Relaxed structures from a DFT study of Sn on Ge's site next to interstitial H in SiGe (F-43m); an ordered alloy

They can include metastable forms, forms that only their symmetry keeps from distorting, and reference structures, such as a clean host or a free molecule. Many lattices were held, and may come from another functional. Learned potentials proposed many of the starting structures, and made any amorphous part.

A supercell with the defect (31 Ge, 1 H, 32 Si and 1 Sn atoms, charge -1), relaxed in r2SCAN:
65
Lattice="-0.0001 0 -11.0936 11.0935 0 0.0001 0 -11.0935 0" pbc="T T T"
Ge 2.792 -8.305 -11.069
Ge 8.314 -8.321 -11.081
Ge 0.001 -5.541 -11.081
Ge 11.078 -0.018 -11.069
Si 1.388 -9.708 -9.711
Si 6.927 -9.709 -9.713
Si 4.163 -6.918 -9.694
Si 9.715 -6.942 -9.701
Si 1.389 -4.153 -9.713
Si 6.935 -4.162 -9.705
Si 4.156 -1.382 -9.715
Si 9.691 -1.39 -9.693
Ge 8.31 -11.089 -8.33
Ge 0.009 -8.33 -8.313
Ge 5.559 -8.322 -8.325
Ge 8.326 -5.553 -8.314
Ge 2.769 -5.537 -8.33
Ge 0.001 -2.786 -8.325
Ge 5.546 -2.772 -8.323
Ge 2.774 -0.001 -8.314
Si 4.187 -9.709 -6.942
Si 9.692 -9.724 -6.948
Si 1.404 -6.919 -6.948
Si 6.939 -6.942 -6.925
Si 4.163 -4.173 -6.949
Si 9.715 -4.167 -6.925
Si 1.388 -1.414 -6.941
Si 6.946 -1.39 -6.949
Ge 2.849 -8.266 -5.601
Ge 2.791 -2.797 -5.561
Ge 11.039 -0.075 -5.601
Ge 5.571 -0.018 -5.562
Ge 8.327 -8.329 -5.537
Ge 0.01 -5.554 -5.537
Ge 5.559 -5.541 -5.545
Ge 8.315 -2.786 -5.545
H 0.137 -8.456 -5.409
Si 1.051 -9.371 -4.495
Si 6.929 -9.708 -4.159
Si 4.188 -6.925 -4.158
Si 1.388 -4.157 -4.158
Si 6.927 -4.153 -4.157
Si 4.183 -1.409 -4.206
Si 9.699 -1.414 -4.158
Si 9.692 -6.919 -4.143
Sn 2.607 -10.926 -2.939
Ge 5.571 -8.305 -2.755
Ge 2.774 -5.553 -2.772
Ge 8.31 -5.537 -2.777
Ge 5.541 -2.767 -2.785
Ge 11.079 -2.797 -2.755
Ge 8.326 -0.001 -2.772
Ge 11.039 -8.266 -2.697
Si 4.183 -9.66 -1.364
Si 9.698 -9.709 -1.359
Si 1.389 -6.925 -1.358
Si 6.946 -6.918 -1.383
Si 4.156 -4.152 -1.391
Si 9.691 -4.173 -1.384
Si 1.34 -1.409 -1.364
Si 6.925 -1.382 -1.391
Ge 5.541 -11.082 -0.005
Ge 5.546 -5.543 -0.001
Ge 2.762 -2.767 -0.006
Ge 8.317 -2.772 -0.001

A supercell with the defect (31 Ge, 1 H, 32 Si and 1 Sn atoms, charge -1), relaxed in HSE06:
65
Lattice="-0.0001 0 -11.0936 11.0935 0 0.0001 0 -11.0935 0" pbc="T T T"
Ge 2.792 -8.308 -11.071
Ge 8.315 -8.322 -11.081
Ge 0.002 -5.541 -11.081
Ge 11.081 -0.019 -11.071
Si 1.388 -9.708 -9.712
Si 6.928 -9.71 -9.712
Si 4.162 -6.919 -9.694
Si 9.715 -6.941 -9.701
Si 1.39 -4.154 -9.712
Si 6.935 -4.161 -9.705
Si 4.156 -1.383 -9.714
Si 9.692 -1.389 -9.694
Ge 8.313 -11.089 -8.327
Ge 0.01 -8.33 -8.312
Ge 5.559 -8.322 -8.325
Ge 8.327 -5.554 -8.313
Ge 2.769 -5.54 -8.327
Ge 0.002 -2.786 -8.324
Ge 5.546 -2.773 -8.322
Ge 2.774 -0.001 -8.314
Si 4.186 -9.711 -6.942
Si 9.695 -9.72 -6.945
Si 1.4 -6.922 -6.945
Si 6.939 -6.941 -6.925
Si 4.162 -4.173 -6.948
Si 9.715 -4.166 -6.925
Si 1.39 -1.413 -6.941
Si 6.946 -1.389 -6.947
Ge 2.847 -8.267 -5.6
Ge 2.792 -2.796 -5.559
Ge 11.041 -0.073 -5.599
Ge 5.569 -0.019 -5.559
Ge 8.328 -8.33 -5.537
Ge 0.01 -5.555 -5.537
Ge 5.559 -5.541 -5.545
Ge 8.316 -2.786 -5.545
H 0.122 -8.437 -5.424
Si 1.043 -9.362 -4.503
Si 6.929 -9.708 -4.159
Si 4.187 -6.925 -4.157
Si 1.388 -4.156 -4.159
Si 6.928 -4.154 -4.157
Si 4.181 -1.408 -4.201
Si 9.699 -1.413 -4.157
Si 9.695 -6.922 -4.147
Sn 2.604 -10.923 -2.942
Ge 5.57 -8.308 -2.754
Ge 2.774 -5.552 -2.772
Ge 8.313 -5.54 -2.778
Ge 5.542 -2.769 -2.783
Ge 11.081 -2.796 -2.754
Ge 8.326 -0.001 -2.772
Ge 11.04 -8.267 -2.699
Si 4.181 -9.665 -1.365
Si 9.698 -9.71 -1.36
Si 1.39 -6.925 -1.36
Si 6.946 -6.919 -1.384
Si 4.156 -4.152 -1.39
Si 9.692 -4.173 -1.385
Si 1.345 -1.407 -1.366
Si 6.926 -1.383 -1.39
Ge 5.543 -11.083 -0.004
Ge 5.546 -5.545 0
Ge 2.763 -2.768 -0.005
Ge 8.318 -2.773 0

A supercell with the defect (31 Ge, 1 H, 32 Si and 1 Sn atoms, charge -1), relaxed in PBEsol:
65
Lattice="-0.0001 0 -11.0936 11.0935 0 0.0001 0 -11.0935 0" pbc="T T T"
Ge 2.795 -8.308 -11.069
Ge 8.315 -8.322 -11.08
Ge 0.002 -5.541 -11.08
Ge 11.082 -0.021 -11.069
Si 1.388 -9.709 -9.712
Si 6.927 -9.711 -9.713
Si 4.163 -6.918 -9.692
Si 9.716 -6.943 -9.7
Si 1.391 -4.154 -9.712
Si 6.935 -4.162 -9.705
Si 4.157 -1.383 -9.715
Si 9.692 -1.39 -9.692
Ge 8.314 -11.088 -8.326
Ge 0.011 -8.331 -8.313
Ge 5.56 -8.322 -8.325
Ge 8.327 -5.554 -8.313
Ge 2.767 -5.541 -8.326
Ge 0.002 -2.787 -8.324
Ge 5.546 -2.773 -8.322
Ge 2.774 -0.001 -8.314
Si 4.189 -9.712 -6.942
Si 9.698 -9.718 -6.942
Si 1.398 -6.925 -6.942
Si 6.939 -6.943 -6.924
Si 4.163 -4.174 -6.949
Si 9.716 -4.167 -6.924
Si 1.391 -1.416 -6.941
Si 6.948 -1.39 -6.948
Ge 2.853 -8.266 -5.6
Ge 2.794 -2.797 -5.558
Ge 11.04 -0.078 -5.6
Ge 5.571 -0.021 -5.558
Ge 8.327 -8.331 -5.536
Ge 0.011 -5.554 -5.536
Ge 5.56 -5.541 -5.544
Ge 8.316 -2.787 -5.545
H 0.102 -8.42 -5.445
Si 1.041 -9.36 -4.506
Si 6.928 -9.709 -4.158
Si 4.19 -6.925 -4.155
Si 1.388 -4.155 -4.158
Si 6.928 -4.154 -4.156
Si 4.179 -1.405 -4.2
Si 9.699 -1.416 -4.155
Si 9.698 -6.925 -4.148
Sn 2.593 -10.912 -2.954
Ge 5.571 -8.308 -2.752
Ge 2.775 -5.553 -2.772
Ge 8.314 -5.541 -2.779
Ge 5.54 -2.767 -2.783
Ge 11.082 -2.797 -2.752
Ge 8.326 -0.001 -2.772
Ge 11.039 -8.266 -2.694
Si 4.179 -9.667 -1.368
Si 9.698 -9.712 -1.357
Si 1.392 -6.925 -1.357
Si 6.948 -6.918 -1.383
Si 4.157 -4.152 -1.39
Si 9.691 -4.174 -1.384
Si 1.347 -1.405 -1.368
Si 6.925 -1.383 -1.39
Ge 5.541 -11.084 -0.005
Ge 5.546 -5.544 0
Ge 2.764 -2.767 -0.006
Ge 8.318 -2.773 0

A supercell with the defect (31 Ge, 1 H, 32 Si and 1 Sn atoms, charge -1), relaxed in RPBE:
65
Lattice="-0.0001 0 -11.0936 11.0935 0 0.0001 0 -11.0935 0" pbc="T T T"
Ge 2.795 -8.31 -11.07
Ge 8.315 -8.322 -11.08
Ge 0.002 -5.541 -11.08
Ge 11.083 -0.022 -11.07
Si 1.388 -9.709 -9.712
Si 6.927 -9.71 -9.713
Si 4.164 -6.919 -9.692
Si 9.716 -6.942 -9.7
Si 1.39 -4.153 -9.713
Si 6.935 -4.162 -9.705
Si 4.157 -1.384 -9.714
Si 9.692 -1.391 -9.692
Ge 8.312 -11.088 -8.328
Ge 0.01 -8.33 -8.314
Ge 5.56 -8.322 -8.325
Ge 8.327 -5.554 -8.313
Ge 2.767 -5.539 -8.328
Ge 0.002 -2.786 -8.324
Ge 5.546 -2.773 -8.322
Ge 2.774 -0.001 -8.314
Si 4.191 -9.714 -6.941
Si 9.695 -9.72 -6.944
Si 1.4 -6.923 -6.944
Si 6.939 -6.942 -6.924
Si 4.163 -4.174 -6.948
Si 9.716 -4.167 -6.925
Si 1.393 -1.417 -6.941
Si 6.948 -1.391 -6.948
Ge 2.855 -8.266 -5.601
Ge 2.795 -2.796 -5.557
Ge 11.04 -0.08 -5.6
Ge 5.57 -0.022 -5.557
Ge 8.326 -8.33 -5.536
Ge 0.01 -5.553 -5.536
Ge 5.559 -5.541 -5.544
Ge 8.316 -2.786 -5.545
H 0.108 -8.427 -5.438
Si 1.036 -9.355 -4.511
Si 6.928 -9.709 -4.158
Si 4.191 -6.926 -4.153
Si 1.388 -4.155 -4.158
Si 6.927 -4.153 -4.156
Si 4.177 -1.404 -4.196
Si 9.699 -1.417 -4.154
Si 9.696 -6.923 -4.146
Sn 2.587 -10.906 -2.96
Ge 5.57 -8.31 -2.751
Ge 2.774 -5.553 -2.772
Ge 8.312 -5.539 -2.779
Ge 5.54 -2.766 -2.782
Ge 11.083 -2.796 -2.752
Ge 8.326 -0.001 -2.772
Ge 11.039 -8.266 -2.692
Si 4.178 -9.671 -1.369
Si 9.699 -9.714 -1.356
Si 1.393 -6.926 -1.356
Si 6.948 -6.919 -1.382
Si 4.157 -4.153 -1.39
Si 9.692 -4.174 -1.383
Si 1.351 -1.404 -1.369
Si 6.926 -1.384 -1.389
Ge 5.54 -11.085 -0.006
Ge 5.546 -5.545 0
Ge 2.765 -2.766 -0.007
Ge 8.318 -2.773 0
